Relaxed structures from a DFT study of the fcc Ir(111) / Pd3Si-terminated Fe2P-type Pd2Si(0001) junction

They can include metastable forms and reference structures, such as a clean host or a free molecule. Learned potentials proposed many of the starting structures, and made any amorphous part.

The stack (Ir80Pd63Si30), relaxed in r2SCAN under constraints:
173
Lattice="11.0422 0 0 -5.5211 9.5628 0 0 0 36" pbc="T T F"
Ir 0 1.594 6.5
Ir 2.761 1.594 6.5
Ir 5.521 1.594 6.5
Ir 8.282 1.594 6.5
Ir -1.38 3.985 6.5
Ir 1.38 3.985 6.5
Ir 4.141 3.985 6.5
Ir 6.901 3.985 6.5
Ir -2.761 6.375 6.5
Ir 0 6.375 6.5
Ir 2.761 6.375 6.5
Ir 5.521 6.375 6.5
Ir -4.141 8.766 6.5
Ir -1.38 8.766 6.5
Ir 1.38 8.766 6.5
Ir 4.141 8.766 6.5
Ir 1.38 0.797 8.703
Ir 4.141 0.797 8.703
Ir 6.901 0.797 8.703
Ir 9.662 0.797 8.703
Ir 0 3.188 8.703
Ir 2.761 3.188 8.703
Ir 5.521 3.188 8.703
Ir 8.282 3.188 8.703
Ir -1.38 5.578 8.703
Ir 1.38 5.578 8.703
Ir 4.141 5.578 8.703
Ir 6.901 5.578 8.703
Ir -2.761 7.969 8.703
Ir 0 7.969 8.703
Ir 2.761 7.969 8.703
Ir 5.521 7.969 8.703
Ir 2.767 -0.001 10.892
Ir 5.519 -0.001 10.889
Ir -1.382 2.396 10.877
Ir 1.381 2.387 10.886
Ir 4.14 2.396 10.902
Ir 6.893 2.388 10.878
Ir -2.759 4.787 10.883
Ir 0.008 4.785 10.897
Ir 2.759 4.782 10.888
Ir 5.52 4.782 10.886
Ir -4.141 7.173 10.887
Ir -1.378 7.172 10.89
Ir 1.38 7.171 10.884
Ir 4.136 7.169 10.889
Ir -5.517 9.56 10.882
Ir 2.763 9.558 10.872
Ir -0.019 1.582 13.076
Ir 2.763 1.596 13.108
Ir 5.515 1.588 13.103
Ir 8.271 1.586 13.06
Ir -1.381 3.986 13.084
Ir 1.377 3.979 13.104
Ir 4.14 3.976 13.106
Ir 6.912 3.976 13.08
Ir -2.76 6.38 13.1
Ir 0.007 6.374 13.1
Ir 2.758 6.371 13.1
Ir 5.507 6.368 13.09
Ir -4.142 8.765 13.095
Ir -1.371 8.763 13.111
Ir 1.384 8.779 13.091
Ir 4.138 8.761 13.081
Ir 1.381 0.796 15.208
Ir 8.303 3.166 15.235
Ir 6.893 5.611 15.21
Ir 0.021 7.958 15.244
Ir 4.094 0.778 15.344
Ir 6.889 0.777 15.298
Ir 9.619 0.777 15.258
Ir 0.003 3.171 15.274
Ir 2.75 3.2 15.278
Ir 5.523 3.217 15.306
Ir -1.369 5.633 15.322
Ir 1.395 5.589 15.273
Ir 4.135 5.563 15.264
Ir 5.536 7.938 15.308
Ir -2.758 7.969 15.305
Ir 2.745 7.959 15.284
Si 5.497 1.577 17.12
Si -1.38 4.096 17.129
Si 4.211 8.727 17.144
Pd 7.087 4.153 17.425
Pd 2.511 0.207 17.536
Pd 0.003 1.468 17.451
Pd 1.358 3.899 17.533
Pd 8.194 1.604 17.593
Pd 4.292 4.184 17.595
Pd 2.157 6.815 17.619
Pd 6.718 6.961 17.554
Pd -1.02 7.283 17.564
Pd 4.677 0.051 19.071
Si -2.816 8.022 19.138
Pd -2.478 5.621 19.205
Pd 4.465 6.458 19.208
Si 0.804 7.959 19.235
Pd 5.858 8.935 19.203
Pd 3.029 2.403 19.287
Pd 5.982 2.476 19.314
Pd -1.107 3.147 19.33
Si 2.643 4.866 19.303
Pd 3.018 8.946 19.254
Si 6.232 4.947 19.442
Pd 0.351 5.658 19.37
Si 0.864 1.673 19.608
Si 8.132 1.667 19.949
Pd 2.411 0.185 20.974
Si 4.463 1.586 21.015
Pd 4.402 4.189 21.017
Pd 6.723 6.879 21
Pd -1.155 7.437 20.999
Si 4.508 8.03 21.035
Pd 6.576 0.205 21.096
Pd 1.157 3.631 21.1
Pd 7.711 3.761 21.133
Si -1.093 4.914 21.073
Pd 2.324 6.78 21.054
Pd 10.104 0.983 21.162
Pd 3.024 2.475 22.842
Pd 5.916 2.49 22.834
Pd -1.069 3.193 22.86
Si 2.641 4.855 22.867
Pd -2.499 5.723 22.899
Pd 0.397 5.712 22.857
Pd 4.495 6.368 22.852
Si 0.797 8.03 22.948
Si -2.875 8.054 22.925
Pd -5.098 8.875 22.886
Pd 3.039 8.88 22.868
Pd -1.044 9.559 22.904
Si 0.8 1.679 22.979
Si 8.143 1.661 22.983
Si 6.303 4.86 22.964
Pd 2.296 0.412 24.678
Pd 6.657 0.412 24.678
Pd 9.997 1.001 24.678
Si 4.476 1.671 24.678
Pd 1.136 3.6 24.678
Pd 7.817 3.6 24.678
Pd 4.476 4.189 24.678
Si -1.045 4.859 24.678
Pd 2.296 6.787 24.678
Pd 6.657 6.787 24.678
Pd -1.045 7.376 24.678
Si 4.476 8.046 24.678
Si 0.796 1.671 26.472
Si 8.157 1.671 26.472
Pd 3.024 2.51 26.472
Pd 5.929 2.51 26.472
Pd -1.045 3.181 26.472
Si 2.636 4.859 26.472
Si 6.317 4.859 26.472
Pd -2.497 5.697 26.472
Pd 0.408 5.697 26.472
Pd 4.476 6.369 26.472
Si -2.885 8.046 26.472
Si 0.796 8.046 26.472
Pd -5.113 8.885 26.472
Pd 3.024 8.885 26.472
Pd -1.045 9.557 26.472
Pd 2.296 0.412 28.267
Pd 6.657 0.412 28.267
Pd 9.997 1.001 28.267
Si 4.476 1.671 28.267
Pd 1.136 3.6 28.267
Pd 7.817 3.6 28.267
Pd 4.476 4.189 28.267
Si -1.045 4.859 28.267
Pd 2.296 6.787 28.267
Pd 6.657 6.787 28.267
Pd -1.045 7.376 28.267
Si 4.476 8.046 28.267

The stack (Ir79Pd65Si31), relaxed in r2SCAN under constraints:
175
Lattice="11.0422 0 0 -5.5211 9.5628 0 0 0 36" pbc="T T F"
Ir 0 1.594 6.5
Ir 2.761 1.594 6.5
Ir 5.521 1.594 6.5
Ir 8.282 1.594 6.5
Ir -1.38 3.985 6.5
Ir 1.38 3.985 6.5
Ir 4.141 3.985 6.5
Ir 6.901 3.985 6.5
Ir -2.761 6.375 6.5
Ir 0 6.375 6.5
Ir 2.761 6.375 6.5
Ir 5.521 6.375 6.5
Ir -4.141 8.766 6.5
Ir -1.38 8.766 6.5
Ir 1.38 8.766 6.5
Ir 4.141 8.766 6.5
Ir 1.38 0.797 8.703
Ir 4.141 0.797 8.703
Ir 6.901 0.797 8.703
Ir 9.662 0.797 8.703
Ir 0 3.188 8.703
Ir 2.761 3.188 8.703
Ir 5.521 3.188 8.703
Ir 8.282 3.188 8.703
Ir -1.38 5.578 8.703
Ir 1.38 5.578 8.703
Ir 4.141 5.578 8.703
Ir 6.901 5.578 8.703
Ir -2.761 7.969 8.703
Ir 0 7.969 8.703
Ir 2.761 7.969 8.703
Ir 5.521 7.969 8.703
Ir 0.002 0.002 10.887
Ir 2.76 0.001 10.886
Ir 5.526 0.005 10.879
Ir 1.37 2.393 10.895
Ir 4.137 2.388 10.886
Ir 6.908 2.402 10.878
Ir 9.658 2.383 10.882
Ir -0.002 4.777 10.886
Ir 2.755 4.781 10.893
Ir 5.518 4.783 10.905
Ir 8.279 4.779 10.888
Ir -4.131 7.17 10.893
Ir -1.38 7.176 10.881
Ir 1.38 7.168 10.881
Ir 4.149 7.172 10.894
Ir 2.763 9.561 10.864
Ir -0.005 1.585 13.104
Ir 2.729 1.579 13.083
Ir 5.543 1.581 13.069
Ir 8.287 1.588 13.082
Ir -1.385 3.973 13.076
Ir 1.373 3.975 13.121
Ir 4.138 3.988 13.092
Ir 6.905 4.002 13.1
Ir -2.759 6.395 13.125
Ir -0.043 6.362 13.085
Ir 2.757 6.385 13.088
Ir 5.555 6.388 13.112
Ir -4.116 8.751 13.115
Ir -1.409 8.759 13.096
Ir 1.367 8.765 13.055
Ir 4.14 8.768 13.073
Ir 6.926 0.764 15.229
Ir 4.136 0.887 15.206
Ir 8.295 3.154 15.24
Ir -1.355 5.559 15.228
Ir 0.025 7.914 15.211
Ir 2.75 8.002 15.241
Ir 5.494 8.015 15.234
Ir 1.372 0.811 15.305
Ir 9.655 0.776 15.323
Ir 2.761 3.187 15.304
Ir 5.475 3.174 15.262
Ir 1.364 5.59 15.277
Ir 4.094 5.564 15.263
Ir -0.006 3.217 15.388
Ir 6.936 5.602 15.382
Si -1.192 8.983 16.995
Si 6.834 3.863 17.078
Si 5.448 6.463 17.062
Si 0.034 1.567 17.226
Pd -3.593 8.026 17.24
Pd 1.302 8.669 17.428
Pd 5.564 1.612 17.536
Pd 2.871 6.402 17.519
Pd 2.791 1.16 17.603
Pd -1.913 4.263 17.554
Pd -0.976 6.787 17.611
Pd 8.366 1.621 17.709
Pd 4.142 3.955 17.73
Pd 0.918 4.423 17.748
Pd 4.402 8.729 17.689
Pd -3.162 6.023 19.322
Pd 0.854 0.315 19.37
Pd -0.568 2.696 19.41
Pd 6.537 3.474 19.42
Pd 5.021 6.121 19.4
Pd -0.617 9.216 19.421
Si -0.842 5.163 19.512
Si 2.757 5.158 19.541
Pd 0.972 6.72 19.517
Si -2.813 8.352 19.504
Si 4.501 2.067 19.607
Pd 2.299 2.872 19.629
Pd 2.435 9.229 19.725
Si 8.263 1.979 20.05
Si 4.608 8.363 20.013
Pd 4.323 4.001 21.248
Si 6.511 5.225 21.197
Pd -1.289 7.105 21.24
Pd 3.042 0.652 21.258
Pd 6.214 1.333 21.292
Si 0.907 1.978 21.286
Pd -2.31 4.069 21.252
Pd 0.764 4.525 21.307
Pd 3.064 6.958 21.337
Pd 6.591 7.703 21.274
Si 0.836 8.339 21.27
Pd 9.854 0.751 21.44
Pd 0.949 0.311 23.134
Pd -0.528 2.838 23.137
Pd 2.391 2.844 23.052
Pd 6.483 3.516 23.054
Pd -3.14 6.016 23.114
Pd 5.035 6.035 23.086
Pd 0.915 6.703 23.112
Pd -0.541 9.198 23.113
Pd 2.358 9.208 23.056
Si 4.605 2.011 23.167
Si 8.284 1.995 23.248
Si -0.911 5.197 23.18
Si 2.78 5.181 23.156
Si -2.745 8.356 23.18
Si 4.606 8.362 23.216
Pd 3.113 0.739 24.907
Pd 9.795 0.739 24.907
Pd 6.454 1.328 24.907
Si 0.933 1.998 24.907
Pd 4.273 3.926 24.907
Pd 8.634 3.926 24.907
Pd 0.933 4.516 24.907
Si 6.454 5.185 24.907
Pd -1.248 7.114 24.907
Pd 3.113 7.114 24.907
Pd 6.454 7.703 24.907
Si 0.933 8.373 24.907
Pd 0.933 0.321 26.701
Si 4.614 1.998 26.701
Si 8.294 1.998 26.701
Pd -0.52 2.836 26.701
Pd 2.385 2.836 26.701
Pd 6.454 3.508 26.701
Si -0.908 5.185 26.701
Si 2.773 5.185 26.701
Pd -3.136 6.024 26.701
Pd 5.001 6.024 26.701
Pd 0.933 6.696 26.701
Si -2.748 8.373 26.701
Si 4.614 8.373 26.701
Pd -0.52 9.212 26.701
Pd 2.385 9.212 26.701
Pd 3.113 0.739 28.495
Pd 9.795 0.739 28.495
Pd 6.454 1.328 28.495
Si 0.933 1.998 28.495
Pd 4.273 3.926 28.495
Pd 8.634 3.926 28.495
Pd 0.933 4.516 28.495
Si 6.454 5.185 28.495
Pd -1.248 7.114 28.495
Pd 3.113 7.114 28.495
Pd 6.454 7.703 28.495
Si 0.933 8.373 28.495

One of the parted halves (Ir80), relaxed in r2SCAN with the first 32 atoms held:
80
Lattice="11.0422 0 0 -5.5211 9.5628 0 0 0 36" pbc="T T F"
Ir 0 1.594 6.5
Ir 2.761 1.594 6.5
Ir 5.521 1.594 6.5
Ir 8.282 1.594 6.5
Ir -1.38 3.985 6.5
Ir 1.38 3.985 6.5
Ir 4.141 3.985 6.5
Ir 6.901 3.985 6.5
Ir -2.761 6.375 6.5
Ir 0 6.375 6.5
Ir 2.761 6.375 6.5
Ir 5.521 6.375 6.5
Ir -4.141 8.766 6.5
Ir -1.38 8.766 6.5
Ir 1.38 8.766 6.5
Ir 4.141 8.766 6.5
Ir 1.38 0.797 8.703
Ir 4.141 0.797 8.703
Ir 6.901 0.797 8.703
Ir 9.662 0.797 8.703
Ir 0 3.188 8.703
Ir 2.761 3.188 8.703
Ir 5.521 3.188 8.703
Ir 8.282 3.188 8.703
Ir -1.38 5.578 8.703
Ir 1.38 5.578 8.703
Ir 4.141 5.578 8.703
Ir 6.901 5.578 8.703
Ir -2.761 7.969 8.703
Ir 0 7.969 8.703
Ir 2.761 7.969 8.703
Ir 5.521 7.969 8.703
Ir 1.379 2.388 10.893
Ir 4.14 2.388 10.893
Ir 6.9 2.388 10.893
Ir 9.661 2.388 10.893
Ir -0.001 4.779 10.893
Ir 2.76 4.779 10.893
Ir 5.52 4.779 10.893
Ir 8.281 4.779 10.893
Ir -1.381 7.17 10.893
Ir 1.379 7.17 10.893
Ir 4.14 7.17 10.893
Ir 6.9 7.17 10.893
Ir -2.762 9.56 10.893
Ir -0.001 9.56 10.893
Ir 2.76 9.56 10.893
Ir 5.52 9.56 10.893
Ir -0.002 1.589 13.095
Ir 2.759 1.588 13.095
Ir 5.519 1.589 13.095
Ir 8.28 1.589 13.095
Ir -1.382 3.979 13.095
Ir 1.378 3.979 13.096
Ir 4.139 3.979 13.095
Ir 6.899 3.979 13.095
Ir -2.763 6.37 13.095
Ir -0.002 6.37 13.095
Ir 2.758 6.37 13.095
Ir 5.519 6.37 13.095
Ir -4.143 8.761 13.095
Ir -1.382 8.761 13.095
Ir 1.378 8.761 13.095
Ir 4.139 8.761 13.095
Ir 1.38 0.796 15.244
Ir 4.141 0.796 15.244
Ir 6.901 0.796 15.244
Ir 9.662 0.796 15.244
Ir 0 3.186 15.244
Ir 2.761 3.186 15.244
Ir 5.521 3.186 15.244
Ir 8.282 3.186 15.244
Ir -1.381 5.577 15.244
Ir 1.38 5.577 15.244
Ir 4.141 5.577 15.244
Ir 6.901 5.577 15.244
Ir -2.76 7.967 15.244
Ir 0 7.968 15.244
Ir 2.761 7.968 15.244
Ir 5.521 7.967 15.244

One of the parted halves (Pd63Si30), relaxed in r2SCAN with the first 39 atoms held:
93
Lattice="11.0422 0 0 -5.5211 9.5628 0 0 0 36" pbc="T T F"
Pd 2.677 0.08 24.974
Pd 7.038 0.08 24.974
Pd 10.378 0.669 24.974
Si 4.857 1.339 24.974
Pd 1.517 3.268 24.974
Pd 8.198 3.268 24.974
Pd 4.857 3.857 24.974
Si -0.664 4.527 24.974
Pd 2.677 6.455 24.974
Pd 7.038 6.455 24.974
Pd -0.664 7.044 24.974
Si 4.857 7.714 24.974
Si 1.176 1.339 26.768
Si 8.538 1.339 26.768
Pd 3.405 2.178 26.768
Pd 6.31 2.178 26.768
Pd -0.664 2.849 26.768
Si 3.017 4.527 26.768
Si 6.698 4.527 26.768
Pd -2.116 5.365 26.768
Pd 0.789 5.365 26.768
Pd 4.857 6.037 26.768
Si -2.504 7.714 26.768
Si 1.176 7.714 26.768
Pd -4.733 8.553 26.768
Pd 3.405 8.553 26.768
Pd -0.664 9.225 26.768
Pd 2.677 0.08 28.562
Pd 7.038 0.08 28.562
Pd 10.378 0.669 28.562
Si 4.857 1.339 28.562
Pd 1.517 3.268 28.562
Pd 8.198 3.268 28.562
Pd 4.857 3.857 28.562
Si -0.664 4.527 28.562
Pd 2.677 6.455 28.562
Pd 7.038 6.455 28.562
Pd -0.664 7.044 28.562
Si 4.857 7.714 28.562
Si 4.857 1.339 17.817
Si -0.665 4.527 17.818
Si 4.857 7.714 17.816
Pd 7.051 0.282 17.853
Pd 10.195 0.58 17.853
Pd 8.366 3.153 17.854
Pd 1.531 3.47 17.852
Pd 4.676 3.768 17.853
Pd 2.845 6.34 17.853
Pd 7.052 6.656 17.853
Pd -0.846 6.955 17.854
Pd -2.675 9.527 17.853
Si 1.177 1.339 18.93
Si 6.698 4.526 18.937
Si 1.177 7.714 18.934
Si 8.539 1.338 19.525
Si 3.018 4.526 19.525
Si -2.503 7.714 19.525
Pd 3.316 2.101 19.598
Pd 6.288 2.292 19.6
Pd -0.552 2.811 19.601
Pd -2.204 5.289 19.6
Pd 0.767 5.48 19.6
Pd 4.969 6 19.601
Pd 3.317 8.476 19.599
Pd -4.754 8.668 19.599
Pd -0.552 9.187 19.601
Pd 7.119 0.229 21.402
Pd 10.205 0.663 21.402
Si 4.857 1.34 21.365
Pd 8.288 3.123 21.402
Pd 1.598 3.417 21.402
Pd 4.685 3.851 21.402
Si -0.664 4.527 21.365
Pd 2.767 6.311 21.403
Pd 7.119 6.605 21.402
Pd -0.836 7.039 21.403
Si 4.857 7.715 21.365
Pd -2.754 9.498 21.402
Si 1.175 1.339 22.94
Si 6.696 4.526 22.944
Si 1.174 7.714 22.943
Si 8.539 1.338 23.227
Pd 3.38 2.136 23.182
Pd 6.286 2.22 23.181
Pd -0.615 2.85 23.182
Si 3.018 4.526 23.227
Pd -2.141 5.324 23.181
Pd 0.765 5.408 23.181
Pd 4.906 6.038 23.181
Si -2.503 7.713 23.227
Pd 3.38 8.511 23.182
Pd -4.756 8.596 23.181
Pd -0.615 9.225 23.182
